Relaxed surfaces of MgSiN2 (Pna21)

Miller indices refer to the conventional cell with roughly a = 5.3 Å, b = 6.5 Å, c = 5.0 Å. A slab's termination, or an adsorbate's site, needn't be the most stable one. Unless it was free, the lattice is the bulk crystal's, which may come from another functional.

A (010) slab with O added as an adsorbate (Mg8N16OSi8), relaxed in r2SCAN with the first 23 atoms held:
33
Lattice="4.9848 0 0 0 5.2723 0 0 0 26.0091" pbc="T T F"
N 2.08 3.189 5.925
Mg 0.056 3.12 6.082
N 4.259 5.013 6.329
Si 2.635 4.642 6.423
N 1.772 0.296 7.547
Si 0.038 0.399 7.722
Mg 2.504 2.172 7.651
N 4.6 2.086 7.901
N 4.602 4.722 9.149
Si 0.064 3.026 9.317
Mg 2.484 4.843 9.39
N 1.795 2.903 9.509
N 4.285 2.401 10.745
Mg 4.984 0.472 10.945
Si 2.555 2.29 10.938
N 2.107 0.605 11.161
N 2.107 3.241 12.348
Mg 4.984 3.108 12.564
Si 2.555 4.926 12.571
N 4.285 5.038 12.764
N 1.795 0.267 14
Mg 2.484 2.207 14.119
Si 0.064 0.39 14.192
N 4.599 2.083 14.351
N 4.588 4.714 15.588
Si 0.018 3.034 15.766
Mg 2.508 4.855 15.892
N 1.749 2.974 15.951
Si 2.624 2.185 17.128
N 4.267 2.321 17.155
Mg 4.845 0.356 17.525
N 1.94 0.71 17.607
O 2.97 4.996 18.006

A (010) slab with O added as an adsorbate (Mg8N16OSi8), relaxed in r2SCAN with the first 23 atoms held:
33
Lattice="4.9848 0 0 0 5.2723 0 0 0 26.0091" pbc="T T F"
N 2.08 3.189 5.925
Mg 0.056 3.12 6.082
N 4.259 5.013 6.329
Si 2.635 4.642 6.423
N 1.772 0.296 7.547
Si 0.038 0.399 7.722
Mg 2.504 2.172 7.651
N 4.6 2.086 7.901
N 4.602 4.722 9.149
Si 0.064 3.026 9.317
Mg 2.484 4.843 9.39
N 1.795 2.903 9.509
N 4.285 2.401 10.745
Mg 4.984 0.472 10.945
Si 2.555 2.29 10.938
N 2.107 0.605 11.161
N 2.107 3.241 12.348
Mg 4.984 3.108 12.564
Si 2.555 4.926 12.571
N 4.285 5.038 12.764
N 1.795 0.267 14
Mg 2.484 2.207 14.119
Si 0.064 0.39 14.192
N 4.573 2.088 14.387
N 4.606 4.761 15.635
Si 4.983 3.061 15.81
N 1.743 2.818 15.882
Mg 2.501 5.064 15.948
N 1.857 1.506 16.875
N 4.34 2.52 17.292
Mg 0.105 0.599 17.399
Si 2.715 2.887 17.4
O 2.311 4.339 17.953

A (010) slab with O added as an adsorbate (Mg8N16OSi8), relaxed in r2SCAN with the first 23 atoms held:
33
Lattice="4.9848 0 0 0 5.2723 0 0 0 26.0091" pbc="T T F"
N 2.08 3.189 5.925
Mg 0.056 3.12 6.082
N 4.259 5.013 6.329
Si 2.635 4.642 6.423
N 1.772 0.296 7.547
Si 0.038 0.399 7.722
Mg 2.504 2.172 7.651
N 4.6 2.086 7.901
N 4.602 4.722 9.149
Si 0.064 3.026 9.317
Mg 2.484 4.843 9.39
N 1.795 2.903 9.509
N 4.285 2.401 10.745
Mg 4.984 0.472 10.945
Si 2.555 2.29 10.938
N 2.107 0.605 11.161
N 2.107 3.241 12.348
Mg 4.984 3.108 12.564
Si 2.555 4.926 12.571
N 4.285 5.038 12.764
N 1.795 0.267 14
Mg 2.484 2.207 14.119
Si 0.064 0.39 14.192
N 4.602 2.088 14.353
N 4.61 4.731 15.618
Si 0.033 3.031 15.793
Mg 2.519 4.783 15.795
N 1.766 2.901 15.961
Si 2.619 2.083 17.178
N 4.25 2.385 17.174
Mg 0.093 0.534 17.475
N 2.209 0.413 17.554
O 1.767 1.603 18.535

A (010) slab with O added as an adsorbate (Mg8N16OSi8), relaxed in r2SCAN with the first 23 atoms held:
33
Lattice="4.9848 0 0 0 5.2723 0 0 0 26.0091" pbc="T T F"
N 2.08 3.189 5.925
Mg 0.056 3.12 6.082
N 4.259 5.013 6.329
Si 2.635 4.642 6.423
N 1.772 0.296 7.547
Si 0.038 0.399 7.722
Mg 2.504 2.172 7.651
N 4.6 2.086 7.901
N 4.602 4.722 9.149
Si 0.064 3.026 9.317
Mg 2.484 4.843 9.39
N 1.795 2.903 9.509
N 4.285 2.401 10.745
Mg 4.984 0.472 10.945
Si 2.555 2.29 10.938
N 2.107 0.605 11.161
N 2.107 3.241 12.348
Mg 4.984 3.108 12.564
Si 2.555 4.926 12.571
N 4.285 5.038 12.764
N 1.795 0.267 14
Mg 2.484 2.207 14.119
Si 0.064 0.39 14.192
N 4.6 2.082 14.337
N 4.575 4.728 15.614
Si 0.079 3.067 15.689
N 1.776 2.975 15.919
Mg 2.48 4.868 15.913
N 4.273 2.258 17.036
Si 2.525 2.124 17.197
Mg 4.972 0.35 17.533
N 1.988 0.631 17.603
O 3.561 3.184 18.067

A (010) slab with O added as an adsorbate (Mg8N16OSi8), relaxed in r2SCAN with the first 23 atoms held:
33
Lattice="4.9848 0 0 0 5.2723 0 0 0 26.0091" pbc="T T F"
N 2.08 3.189 5.925
Mg 0.056 3.12 6.082
N 4.259 5.013 6.329
Si 2.635 4.642 6.423
N 1.772 0.296 7.547
Si 0.038 0.399 7.722
Mg 2.504 2.172 7.651
N 4.6 2.086 7.901
N 4.602 4.722 9.149
Si 0.064 3.026 9.317
Mg 2.484 4.843 9.39
N 1.795 2.903 9.509
N 4.285 2.401 10.745
Mg 4.984 0.472 10.945
Si 2.555 2.29 10.938
N 2.107 0.605 11.161
N 2.107 3.241 12.348
Mg 4.984 3.108 12.564
Si 2.555 4.926 12.571
N 4.285 5.038 12.764
N 1.795 0.267 14
Mg 2.484 2.207 14.119
Si 0.064 0.39 14.192
N 4.611 2.09 14.373
N 4.583 4.724 15.585
Si 0.067 3.054 15.783
N 1.806 2.873 15.944
Mg 2.417 4.845 15.9
Si 2.747 2.196 17.15
N 4.374 2.499 17.244
Mg 4.708 0.373 17.542
N 2.653 0.658 17.801
O 1.534 5.041 17.803

A (010) slab with S added as an adsorbate (Mg8N16SSi8), relaxed in r2SCAN with the first 23 atoms held:
33
Lattice="4.9848 0 0 0 5.2723 0 0 0 26.0091" pbc="T T F"
N 2.08 3.189 5.925
Mg 0.056 3.12 6.082
N 4.259 5.013 6.329
Si 2.635 4.642 6.423
N 1.772 0.296 7.547
Si 0.038 0.399 7.722
Mg 2.504 2.172 7.651
N 4.6 2.086 7.901
N 4.602 4.722 9.149
Si 0.064 3.026 9.317
Mg 2.484 4.843 9.39
N 1.795 2.903 9.509
N 4.285 2.401 10.745
Mg 4.984 0.472 10.945
Si 2.555 2.29 10.938
N 2.107 0.605 11.161
N 2.107 3.241 12.348
Mg 4.984 3.108 12.564
Si 2.555 4.926 12.571
N 4.285 5.038 12.764
N 1.795 0.267 14
Mg 2.484 2.207 14.119
Si 0.064 0.39 14.192
N 4.609 2.083 14.345
N 4.594 4.71 15.607
Si 0.042 3.017 15.776
Mg 2.498 4.876 15.837
N 1.779 2.953 15.944
N 4.298 2.279 17.139
Si 2.645 2.273 17.221
Mg 4.932 0.381 17.517
N 1.972 0.731 17.613
S 2.839 4.769 18.589

A (010) slab with S added as an adsorbate (Mg8N16SSi8), relaxed in r2SCAN with the first 23 atoms held:
33
Lattice="4.9848 0 0 0 5.2723 0 0 0 26.0091" pbc="T T F"
N 2.08 3.189 5.925
Mg 0.056 3.12 6.082
N 4.259 5.013 6.329
Si 2.635 4.642 6.423
N 1.772 0.296 7.547
Si 0.038 0.399 7.722
Mg 2.504 2.172 7.651
N 4.6 2.086 7.901
N 4.602 4.722 9.149
Si 0.064 3.026 9.317
Mg 2.484 4.843 9.39
N 1.795 2.903 9.509
N 4.285 2.401 10.745
Mg 4.984 0.472 10.945
Si 2.555 2.29 10.938
N 2.107 0.605 11.161
N 2.107 3.241 12.348
Mg 4.984 3.108 12.564
Si 2.555 4.926 12.571
N 4.285 5.038 12.764
N 1.795 0.267 14
Mg 2.484 2.207 14.119
Si 0.064 0.39 14.192
N 4.601 2.081 14.348
N 4.576 4.716 15.596
Si 0.081 3.06 15.704
N 1.789 2.993 15.938
Mg 2.483 4.885 15.892
N 4.278 2.261 17.061
Si 2.521 2.116 17.204
Mg 4.967 0.309 17.553
N 1.978 0.63 17.577
S 3.917 3.29 18.538
